Relaxed surfaces of LiRu9 (P-3m1)

Miller indices refer to the conventional cell with roughly a = 2.7 Å, c = 43.3 Å. A slab's termination, or an adsorbate's site, needn't be the most stable one. Unless it was free, the lattice is the bulk crystal's, which may come from another functional.

A (0001) slab (2 Li and 18 Ru atoms), relaxed in r2SCAN:
20
Lattice="2.7032 0 0 -1.3516 2.341 0 0 0 55.0382" pbc="T T F"
Li 0 1.561 7.297
Ru 1.352 0.78 9.449
Ru 0 1.561 11.519
Ru 1.352 0.78 13.649
Ru 0 1.561 15.799
Ru 1.352 0.78 17.927
Ru 0 1.561 20.054
Ru 1.352 0.78 22.189
Ru 0 1.561 24.321
Ru 1.352 0.78 26.453
Ru 0 1.561 28.585
Ru 1.352 0.78 30.717
Ru 0 1.561 32.849
Ru 1.352 0.78 34.985
Ru 0 1.561 37.111
Ru 1.352 0.78 39.239
Ru 0 1.561 41.39
Ru 1.352 0.78 43.519
Ru 0 1.561 45.59
Li 1.352 0.78 47.741

A (01-11) slab (10 Li and 90 Ru atoms), relaxed in r2SCAN:
100
Lattice="2.7032 0 0 -1.3516 43.4011 0 0 0 26.4986" pbc="T T F"
Ru 1.352 39.597 7.315
Li 0 41.94 7.419
Ru 1.352 35.438 7.482
Ru 1.351 31.209 7.721
Ru 1.351 26.966 7.979
Ru 0 37.582 8.053
Ru 1.351 22.724 8.226
Ru 0 33.359 8.303
Ru 1.352 18.481 8.467
Ru 0 29.13 8.539
Li 1.352 1.831 8.695
Ru 1.352 14.241 8.709
Ru 0 24.886 8.787
Ru 1.352 10 8.995
Ru 0 20.638 9.031
Ru 1.352 5.754 9.187
Ru 0 16.401 9.281
Ru 0 39.786 9.441
Ru 0 12.17 9.523
Ru 0 35.585 9.717
Ru 0 7.886 9.784
Ru 0 31.334 9.955
Li 1.353 42.08 9.998
Ru 0.001 3.76 10.077
Ru 0 27.093 10.205
Ru 0 22.853 10.449
Ru 1.352 37.764 10.364
Ru 1.351 33.493 10.61
Ru 0 18.612 10.697
Ru 0 14.363 10.945
Ru 1.351 29.266 10.851
Ru 1.352 25.019 11.101
Ru 0 10.128 11.194
Li -0.003 1.489 11.326
Ru 1.352 20.777 11.344
Ru 0 5.887 11.463
Ru 1.352 16.536 11.592
Ru 1.352 12.294 11.842
Ru 1.352 39.934 11.819
Ru 1.352 8.029 12.101
Ru 1.351 35.738 12.06
Ru 1.352 3.843 12.334
Ru 1.352 31.472 12.309
Ru 1.352 27.232 12.557
Li 0.002 42.218 12.587
Ru 0 37.916 12.701
Ru 1.352 22.99 12.802
Ru 1.352 18.752 13.048
Ru 0 33.64 12.952
Ru 0 29.402 13.205
Ru 1.352 14.504 13.293
Ru 1.351 10.267 13.546
Ru 0 25.155 13.451
Ru 0 20.916 13.697
Ru 1.352 5.99 13.797
Li 1.35 1.688 13.911
Ru 0 16.674 13.942
Ru 0 12.435 14.189
Ru 0 40.063 14.165
Ru 0 8.168 14.439
Ru 0 35.877 14.398
Ru 0 3.973 14.68
Ru 0 31.612 14.657
Ru 0 27.37 14.907
Ru 1.352 38.019 15.035
Ru 0 23.129 15.155
Li 1.354 42.417 15.172
Ru 1.351 33.778 15.305
Ru 0 18.887 15.397
Ru 0 14.641 15.648
Ru 1.352 29.543 15.554
Ru 1.352 25.294 15.802
Ru 0 10.413 15.888
Ru 1.352 21.053 16.049
Ru 0 6.142 16.135
Ru 1.352 16.813 16.293
Ru 1.351 40.146 16.422
Li -0.001 1.826 16.501
Ru 1.352 12.572 16.544
Ru 1.351 36.02 16.715
Ru 1.352 8.321 16.781
Ru 1.351 31.736 16.975
Ru 1.351 4.12 17.057
Ru 1.352 27.505 17.218
Ru 0 38.152 17.312
Ru 1.352 23.269 17.467
Ru 0 33.906 17.504
Ru 1.352 19.021 17.712
Ru 0 29.665 17.79
Li 0 42.076 17.804
Ru 1.352 14.776 17.959
Ru 0 25.426 18.032
Ru 1.352 10.547 18.196
Ru 0 21.182 18.273
Ru 1.351 6.324 18.446
Ru 0 16.94 18.52
Ru 0 12.698 18.777
Ru 0 8.469 19.016
Li 1.351 1.966 19.079
Ru 0 4.309 19.184

A (10-11) slab (10 Li and 90 Ru atoms), relaxed in r2SCAN with the first 38 atoms held:
100
Lattice="2.7032 0 0 1.3516 43.4011 0 0 0 26.5077" pbc="T T F"
Ru 1.352 16.107 11.135
Ru 2.703 31.043 11.16
Ru 1.352 20.363 11.365
Ru 2.703 35.317 11.391
Ru 1.352 24.618 11.595
Ru 2.703 39.509 11.618
Ru 1.352 28.878 11.825
Li 1.352 1.063 11.885
Ru 1.352 5.375 12.118
Ru 1.352 33.124 12.054
Ru 1.352 9.645 12.349
Ru 1.352 37.395 12.285
Li 1.352 41.706 12.518
Ru 1.352 13.891 12.578
Ru 2.703 3.261 12.785
Ru 1.352 18.152 12.808
Ru 2.703 7.453 13.012
Ru 1.352 22.406 13.038
Ru 2.703 11.727 13.243
Ru 1.352 26.663 13.268
Ru 2.703 15.98 13.473
Ru 1.352 30.916 13.498
Ru 2.703 20.237 13.702
Ru 1.352 35.191 13.729
Ru 2.703 24.492 13.932
Ru 1.352 39.383 13.955
Li 2.703 0.937 14.223
Ru 2.703 28.752 14.162
Ru 2.703 32.998 14.392
Ru 2.703 5.249 14.456
Ru 2.703 37.268 14.622
Ru 2.703 9.519 14.686
Ru 2.703 13.765 14.916
Li 2.703 41.58 14.855
Ru 1.352 3.135 15.123
Ru 2.703 18.025 15.146
Ru 1.352 7.327 15.349
Ru 2.703 22.28 15.376
Li 1.352 1.902 6.629
Ru 1.352 5.635 7.523
Li 1.352 41.521 7.591
Ru 1.352 9.893 7.804
Ru 1.352 14.154 8.003
Ru 2.703 3.555 8.195
Ru 1.352 18.401 8.242
Ru 2.703 7.697 8.349
Ru 1.352 22.654 8.476
Ru 2.703 11.998 8.571
Ru 1.352 26.911 8.708
Ru 2.703 16.24 8.817
Ru 1.352 31.166 8.928
Ru 2.703 20.485 9.045
Li 2.703 1.13 9.179
Ru 1.352 35.412 9.168
Ru 2.703 24.746 9.275
Ru 1.352 39.578 9.427
Ru 2.703 29.006 9.507
Ru 2.703 33.247 9.745
Ru 2.703 5.522 9.799
Ru 2.703 9.777 9.998
Ru 2.703 37.51 9.962
Li 2.703 41.83 10.102
Ru 2.703 14.02 10.232
Ru 1.352 3.387 10.439
Ru 2.703 18.28 10.468
Ru 1.352 7.586 10.662
Ru 2.703 22.534 10.695
Ru 1.352 11.858 10.887
Ru 2.703 26.787 10.928
Ru 1.352 11.601 15.584
Ru 2.703 26.532 15.622
Ru 1.352 15.856 15.815
Ru 2.703 30.778 15.851
Ru 1.352 20.109 16.045
Ru 2.703 35.047 16.074
Ru 1.352 24.362 16.276
Ru 2.703 39.245 16.306
Ru 1.352 28.619 16.513
Li 1.352 0.819 16.746
Ru 1.352 32.858 16.735
Ru 1.352 5.161 16.768
Ru 1.352 9.395 16.995
Ru 1.352 37.14 16.954
Ru 1.352 13.638 17.235
Ru 2.703 3.091 17.285
Ru 1.352 17.898 17.465
Li 1.352 41.419 17.529
Ru 2.703 7.235 17.584
Ru 1.352 22.155 17.696
Ru 2.703 11.476 17.812
Ru 1.352 26.398 17.932
Ru 2.703 15.733 18.033
Ru 1.352 30.647 18.165
Ru 2.703 19.988 18.265
Ru 1.352 34.898 18.376
Ru 2.703 24.236 18.504
Ru 1.352 39.027 18.549
Ru 2.703 28.486 18.738
Ru 2.703 32.729 18.95
Ru 2.703 36.936 19.213

A (01-12) slab (10 Li and 90 Ru atoms), relaxed in r2SCAN with the first 48 atoms held:
100
Lattice="2.7032 0 0 0 43.5901 0 0 0 28.3868" pbc="T T F"
Ru 0 7.923 11.416
Ru 1.352 29.382 11.452
Ru 0 18.702 11.821
Ru 0 3.75 11.867
Ru 1.352 25.14 11.911
Ru 1.352 40.092 11.865
Ru 0 14.46 12.28
Ru 1.352 35.918 12.316
Ru 1.352 20.904 12.368
Li 0 42.406 12.4
Ru 0 10.232 12.736
Ru 1.352 16.665 12.826
Ru 1.352 31.662 12.776
Ru 0 38.112 12.864
Ru 0 5.981 13.196
Ru 1.352 27.428 13.233
Ru 1.352 12.431 13.284
Ru 0 33.861 13.323
Li 0 1.687 13.659
Ru 1.352 8.175 13.743
Ru 1.352 23.189 13.691
Ru 0 29.633 13.78
Ru 1.352 18.953 14.149
Ru 1.352 4.001 14.194
Ru 0 25.391 14.238
Ru 0 40.343 14.192
Ru 1.352 14.711 14.607
Ru 0 36.17 14.643
Ru 0 21.155 14.696
Li 1.352 42.657 14.727
Ru 1.352 10.484 15.064
Ru 0 31.914 15.103
Ru 0 16.917 15.154
Ru 1.352 38.364 15.191
Ru 1.352 6.232 15.523
Ru 0 12.682 15.611
Ru 0 27.679 15.561
Ru 1.352 34.112 15.651
Li 1.352 1.939 15.987
Ru 0 23.441 16.019
Ru 0 8.426 16.071
Ru 1.352 29.885 16.107
Ru 0 4.253 16.522
Ru 0 19.204 16.476
Ru 1.352 40.595 16.52
Ru 1.352 25.643 16.566
Ru 0 14.963 16.934
Ru 1.352 36.421 16.971
Li 0 41.762 7.316
Ru 1.352 39.489 7.369
Ru 1.352 35.363 7.762
Ru 1.352 31.156 8.217
Ru 0 37.531 8.228
Ru 1.352 26.932 8.69
Ru 0 33.336 8.692
Ru 0 29.123 9.143
Ru 1.352 22.698 9.15
Ru 0 39.81 9.487
Ru 1.352 18.462 9.604
Ru 0 24.889 9.601
Li 1.352 42.064 9.943
Ru 0 35.633 9.992
Ru 1.352 14.231 10.057
Ru 0 20.648 10.06
Ru 0 31.397 10.44
Ru 1.352 10.002 10.542
Ru 0 16.42 10.52
Ru 1.352 37.849 10.524
Li 1.352 1.597 10.863
Ru 1.352 5.744 10.946
Ru 0 27.17 10.903
Ru 0 12.196 10.971
Ru 1.352 33.591 10.987
Ru 0 22.937 11.358
Ru 1.352 21.408 17.028
Ru 0 10.754 17.4
Ru 1.352 32.148 17.415
Ru 0 38.601 17.44
Ru 1.352 17.175 17.484
Li 0 42.748 17.523
Ru 0 34.342 17.844
Ru 0 6.496 17.862
Ru 1.352 12.947 17.947
Ru 1.352 27.924 17.867
Ru 1.352 23.697 18.327
Ru 0 30.113 18.33
Li 0 2.28 18.444
Ru 1.352 8.711 18.395
Ru 1.352 19.455 18.786
Ru 0 25.883 18.783
Ru 1.352 4.534 18.9
Ru 1.352 15.221 19.244
Ru 0 21.647 19.237
Ru 1.352 11.009 19.695
Ru 0 17.413 19.697
Ru 1.352 6.814 20.159
Ru 0 13.188 20.17
Ru 0 8.981 20.625
Ru 0 4.855 21.018
Li 1.352 2.582 21.071

A (10-13) slab (10 Li and 90 Ru atoms), relaxed in r2SCAN with the first 41 atoms held:
100
Lattice="2.7032 0 0 1.3516 43.9033 0 0 0 27.5031" pbc="T T F"
Li 1.352 41.562 11.476
Ru 2.703 17.736 11.568
Ru 2.703 28.507 11.732
Ru 1.352 4.731 11.832
Ru 1.352 15.506 11.997
Ru 1.352 34.955 11.986
Ru 2.703 21.942 12.249
Ru 2.703 2.558 12.27
Ru 2.703 32.704 12.412
Ru 1.352 8.952 12.516
Ru 1.352 19.714 12.679
Ru 1.352 39.099 12.658
Ru 2.703 6.702 12.942
Ru 2.703 26.15 12.931
Ru 2.703 36.925 13.096
Ru 1.352 13.15 13.196
Ru 1.352 23.92 13.36
Li 2.703 0.094 13.452
Ru 2.703 10.927 13.626
Ru 2.703 30.355 13.613
Li 2.703 41.188 13.787
Ru 1.352 17.361 13.879
Ru 1.352 28.132 14.043
Ru 2.703 4.357 14.143
Ru 2.703 15.132 14.308
Ru 2.703 34.58 14.297
Ru 1.352 2.183 14.581
Ru 1.352 21.568 14.56
Ru 1.352 32.329 14.723
Ru 2.703 8.578 14.827
Ru 2.703 19.34 14.99
Ru 2.703 38.724 14.969
Ru 1.352 25.776 15.242
Ru 1.352 6.327 15.253
Ru 1.352 36.551 15.407
Ru 2.703 12.775 15.507
Ru 2.703 23.546 15.671
Li 2.703 43.623 15.763
Ru 1.352 10.553 15.937
Ru 1.352 29.98 15.923
Li 1.352 40.813 16.098
Ru 1.352 5.553 7.3
Ru 2.703 3.402 7.737
Ru 1.352 9.707 8.016
Li 2.703 0.889 8.397
Ru 2.703 7.488 8.35
Ru 1.352 13.906 8.676
Li 2.703 41.536 8.929
Ru 2.703 11.698 9.015
Ru 2.703 31.099 9.089
Ru 1.352 18.099 9.364
Ru 2.703 5.116 9.526
Ru 1.352 28.911 9.537
Ru 2.703 15.891 9.706
Ru 2.703 35.286 9.779
Ru 1.352 2.95 9.935
Ru 1.352 22.292 10.061
Ru 1.352 33.072 10.133
Ru 2.703 9.343 10.2
Ru 2.703 20.086 10.39
Ru 2.703 39.389 10.493
Ru 1.352 7.095 10.626
Ru 1.352 26.498 10.68
Ru 1.352 37.275 10.803
Ru 2.703 13.532 10.876
Li 1.352 0.473 10.951
Ru 2.703 24.312 11.066
Ru 1.352 11.314 11.302
Ru 1.352 30.707 11.295
Ru 2.703 16.985 16.208
Ru 1.352 4.001 16.439
Ru 2.703 27.747 16.371
Ru 1.352 14.759 16.629
Ru 1.352 34.194 16.613
Ru 2.703 1.891 16.744
Ru 2.703 21.19 16.886
Ru 2.703 31.946 17.045
Ru 1.352 8.212 17.109
Ru 1.352 18.956 17.32
Ru 1.352 38.342 17.29
Ru 2.703 5.998 17.455
Ru 2.703 25.4 17.555
Ru 2.703 36.178 17.713
Ru 1.352 12.395 17.797
Ru 1.352 23.199 17.992
Ru 2.703 10.189 18.146
Ru 2.703 29.577 18.224
Li 1.352 43.671 18.313
Ru 1.352 16.612 18.492
Ru 1.352 27.394 18.621
Li 2.703 40.424 18.706
Ru 2.703 14.393 18.816
Ru 2.703 33.804 18.889
Ru 1.352 20.827 19.169
Ru 1.352 31.592 19.219
Ru 2.703 18.604 19.508
Ru 2.703 37.904 19.49
Ru 1.352 24.992 19.756
Ru 1.352 35.749 19.935
Ru 2.703 22.804 20.197

A (01-13) slab (10 Li and 90 Ru atoms), relaxed in r2SCAN with the first 62 atoms held:
100
Lattice="2.7032 0 0 -1.3516 43.9033 0 0 0 30.2138" pbc="T T F"
Ru 0 27.149 11.559
Ru 0 16.38 11.723
Ru 1.352 40.097 11.832
Ru 1.352 9.951 11.974
Ru 1.352 29.38 11.987
Ru 0 22.941 12.24
Li 0 42.436 12.243
Ru 0 12.175 12.404
Ru 1.352 35.953 12.503
Ru 1.352 5.73 12.658
Ru 1.352 25.169 12.67
Ru 0 18.735 12.922
Ru 0 38.173 12.934
Ru 0 7.95 13.089
Ru 1.352 31.728 13.188
Li 1.352 1.467 13.349
Ru 1.352 20.963 13.352
Ru 0 14.523 13.605
Ru 0 33.952 13.618
Ru 0 3.806 13.76
Ru 1.352 27.523 13.869
Ru 1.352 16.755 14.033
Ru 0 40.472 14.143
Ru 0 10.326 14.285
Ru 0 29.755 14.298
Ru 1.352 23.315 14.551
Li 1.352 42.811 14.554
Ru 1.352 12.55 14.715
Ru 0 36.328 14.814
Ru 0 6.104 14.969
Ru 0 25.543 14.981
Ru 1.352 19.109 15.233
Ru 1.352 38.548 15.245
Ru 1.352 8.325 15.4
Ru 0 32.102 15.499
Li 0 1.842 15.66
Ru 0 21.337 15.662
Ru 1.352 14.897 15.915
Ru 1.352 34.327 15.929
Ru 1.352 4.181 16.071
Ru 0 27.898 16.18
Ru 0 17.129 16.344
Ru 1.352 40.846 16.454
Ru 1.352 10.7 16.596
Ru 1.352 30.129 16.609
Ru 0 23.69 16.862
Li 0 43.185 16.865
Ru 0 12.924 17.026
Ru 1.352 36.702 17.125
Ru 1.352 6.479 17.28
Ru 1.352 25.918 17.292
Ru 0 19.484 17.544
Ru 0 38.922 17.556
Ru 0 8.699 17.71
Ru 1.352 32.477 17.81
Li 1.352 2.216 17.971
Ru 1.352 21.712 17.973
Ru 0 15.272 18.226
Ru 0 34.701 18.24
Ru 0 4.555 18.382
Ru 1.352 28.272 18.491
Ru 1.352 17.504 18.655
Li 0 41.443 7.023
Ru 1.352 39.232 7.37
Ru 1.352 35.141 7.98
Ru 0 37.326 8.329
Ru 1.352 30.975 8.66
Ru 0 33.177 9.021
Ru 1.352 26.786 9.359
Ru 0 39.677 9.461
Ru 0 28.996 9.694
Li 1.352 41.898 9.737
Ru 1.352 22.585 10.044
Ru 0 35.539 10.199
Ru 0 24.797 10.38
Ru 1.352 37.782 10.61
Ru 1.352 18.379 10.72
Ru 0 31.338 10.868
Ru 0 20.588 11.061
Ru 1.352 33.555 11.299
Ru 1.352 14.163 11.399
Ru 0 30.489 18.815
Ru 0 11.098 18.915
Ru 1.352 24.065 19.153
Ru 1.352 13.314 19.346
Ru 0 26.274 19.494
Ru 0 6.87 19.604
Ru 1.352 19.855 19.834
Ru 1.352 9.113 20.015
Ru 0 22.067 20.17
Li 0 2.754 20.477
Ru 1.352 15.656 20.52
Ru 1.352 4.976 20.752
Ru 0 17.867 20.855
Ru 1.352 11.475 21.192
Ru 0 13.677 21.554
Ru 1.352 7.326 21.885
Ru 0 9.511 22.234
Ru 0 5.42 22.843
Li 1.352 3.209 23.19

A (01-13) slab (10 Li and 90 Ru atoms), relaxed in r2SCAN:
100
Lattice="2.7032 0 0 -1.3516 43.9033 0 0 0 27.5012" pbc="T T F"
Ru 1.352 30.932 7.299
Ru 0 33.111 7.737
Ru 1.352 26.762 7.995
Li 1.352 41.93 8.099
Ru 0 39.594 8.228
Ru 0 28.973 8.344
Ru 1.352 22.577 8.676
Ru 0 35.494 8.832
Ru 0 24.785 9.017
Li 0 1.478 9.053
Ru 0 5.402 9.168
Ru 1.352 37.666 9.193
Ru 1.352 18.384 9.341
Ru 0 31.33 9.518
Ru 1.352 7.577 9.618
Ru 0 20.586 9.69
Ru 1.352 33.516 9.948
Ru 1.352 14.188 10.031
Ru 0 27.119 10.198
Ru 1.352 3.516 10.262
Ru 1.352 40.024 10.319
Ru 0 16.396 10.363
Ru 1.352 29.344 10.634
Ru 1.352 9.977 10.71
Li 0 42.364 10.657
Ru 0 22.936 10.874
Ru 0 12.166 11.038
Ru 1.352 35.87 11.084
Ru 1.352 25.155 11.305
Ru 1.352 5.789 11.404
Ru 0 18.737 11.548
Ru 0 38.118 11.462
Li 1.352 1.389 11.726
Ru 0 7.959 11.817
Ru 1.352 31.691 11.847
Ru 1.352 20.959 11.977
Ru 0 14.531 12.214
Ru 0 33.902 12.253
Ru 0 3.835 12.496
Ru 1.352 27.506 12.528
Ru 1.352 16.764 12.649
Ru 0 40.428 12.675
Ru 0 10.33 12.93
Ru 0 29.736 12.951
Ru 1.352 23.312 13.202
Li 1.352 42.787 13.221
Ru 1.352 12.571 13.318
Ru 0 36.295 13.386
Ru 0 25.533 13.628
Ru 0 6.124 13.727
Ru 1.352 38.528 13.774
Ru 1.352 19.119 13.873
Ru 1.352 8.357 14.115
Ru 0 32.081 14.183
Li 0 1.865 14.28
Ru 0 21.341 14.3
Ru 1.352 14.916 14.55
Ru 1.352 34.322 14.571
Ru 1.352 4.224 14.826
Ru 0 27.888 14.852
Ru 0 17.147 14.973
Ru 1.352 40.817 15.006
Ru 1.352 10.75 15.248
Ru 1.352 30.121 15.287
Ru 0 23.693 15.525
Ru 0 12.962 15.654
Ru 1.352 36.694 15.685
Li 0 43.263 15.776
Ru 1.352 6.534 16.039
Ru 1.352 25.915 15.953
Ru 0 38.864 16.097
Ru 0 19.497 16.196
Ru 0 8.783 16.417
Ru 1.352 32.486 16.463
Ru 1.352 21.717 16.627
Li 1.352 2.288 16.844
Ru 0 34.675 16.791
Ru 0 15.308 16.868
Ru 1.352 28.256 17.139
Ru 0 4.629 17.182
Ru 0 41.137 17.239
Ru 1.352 17.533 17.304
Ru 0 30.464 17.47
Ru 0 11.136 17.553
Ru 1.352 24.066 17.811
Ru 0 37.075 17.883
Ru 1.352 13.322 17.983
Ru 0 26.269 18.16
Ru 0 6.987 18.308
Ru 1.352 39.25 18.333
Li 1.352 43.174 18.448
Ru 1.352 19.867 18.485
Ru 1.352 9.158 18.669
Ru 0 22.075 18.826
Ru 1.352 15.68 19.157
Ru 1.352 5.058 19.273
Li 0 2.722 19.402
Ru 0 17.89 19.506
Ru 1.352 11.542 19.764
Ru 0 13.72 20.203

A (10-13) slab (10 Li and 90 Ru atoms), relaxed in r2SCAN with the first 38 atoms held:
100
Lattice="2.7032 0 0 1.3516 43.9033 0 0 0 25.9882" pbc="T T F"
Ru 2.703 19.34 10.898
Ru 2.703 38.724 10.877
Ru 1.352 6.327 11.161
Ru 1.352 25.776 11.15
Ru 1.352 36.551 11.315
Ru 2.703 12.775 11.415
Ru 2.703 23.546 11.58
Li 2.703 43.623 11.671
Ru 1.352 10.553 11.846
Ru 1.352 29.98 11.832
Li 1.352 40.813 12.006
Ru 2.703 16.987 12.098
Ru 2.703 27.758 12.262
Ru 1.352 3.982 12.362
Ru 1.352 14.757 12.527
Ru 1.352 34.206 12.516
Ru 2.703 1.809 12.8
Ru 2.703 21.193 12.779
Ru 2.703 31.955 12.942
Ru 1.352 8.203 13.046
Ru 1.352 18.965 13.209
Ru 1.352 38.35 13.188
Ru 2.703 5.953 13.472
Ru 2.703 25.401 13.461
Ru 2.703 36.176 13.626
Ru 1.352 12.401 13.726
Ru 1.352 23.171 13.89
Li 1.352 43.248 13.982
Ru 2.703 29.606 14.143
Ru 2.703 10.178 14.156
Li 2.703 40.439 14.317
Ru 1.352 16.612 14.409
Ru 1.352 27.383 14.573
Ru 2.703 3.608 14.673
Ru 2.703 14.383 14.838
Ru 2.703 33.831 14.827
Ru 1.352 1.434 15.111
Ru 1.352 20.819 15.09
Li 1.352 40.928 7.029
Ru 1.352 30.717 7.301
Ru 2.703 17.729 7.578
Ru 1.352 4.785 7.832
Ru 2.703 28.529 7.754
Ru 1.352 15.539 8.017
Ru 1.352 34.906 7.993
Ru 2.703 2.631 8.273
Ru 2.703 21.919 8.269
Ru 2.703 32.69 8.344
Ru 1.352 8.938 8.554
Ru 1.352 19.707 8.611
Ru 1.352 38.99 8.69
Ru 2.703 6.724 8.883
Ru 2.703 26.12 8.898
Li 2.703 0.097 8.951
Ru 2.703 36.895 9.025
Ru 1.352 13.138 9.154
Ru 1.352 23.936 9.285
Ru 2.703 10.955 9.55
Ru 2.703 30.326 9.511
Li 2.703 41.181 9.583
Ru 1.352 17.333 9.782
Ru 1.352 28.127 9.951
Ru 2.703 4.35 10.057
Ru 2.703 15.127 10.219
Ru 2.703 34.569 10.195
Ru 1.352 21.575 10.449
Ru 1.352 2.185 10.473
Ru 1.352 32.319 10.622
Ru 2.703 8.581 10.727
Ru 1.352 31.577 15.261
Ru 2.703 7.839 15.367
Ru 2.703 18.583 15.539
Ru 2.703 37.973 15.515
Ru 1.352 5.589 15.793
Ru 1.352 25.031 15.769
Ru 1.352 35.809 15.931
Ru 2.703 12.031 16.037
Ru 2.703 22.825 16.206
Ru 1.352 29.204 16.438
Li 2.703 42.88 16.406
Ru 1.352 9.832 16.477
Ru 2.703 16.222 16.703
Ru 2.703 27.021 16.834
Ru 1.352 3.263 16.964
Li 1.352 40.061 17.037
Ru 1.352 14.038 17.09
Ru 1.352 33.434 17.105
Ru 2.703 1.169 17.298
Ru 2.703 20.451 17.377
Ru 2.703 31.22 17.434
Ru 1.352 7.469 17.644
Ru 1.352 18.239 17.719
Ru 1.352 37.527 17.715
Ru 2.703 5.252 17.995
Ru 2.703 24.62 17.971
Ru 1.352 11.63 18.234
Ru 2.703 35.374 18.156
Ru 1.352 22.429 18.41
Ru 2.703 9.442 18.687
Li 1.352 43.134 18.96
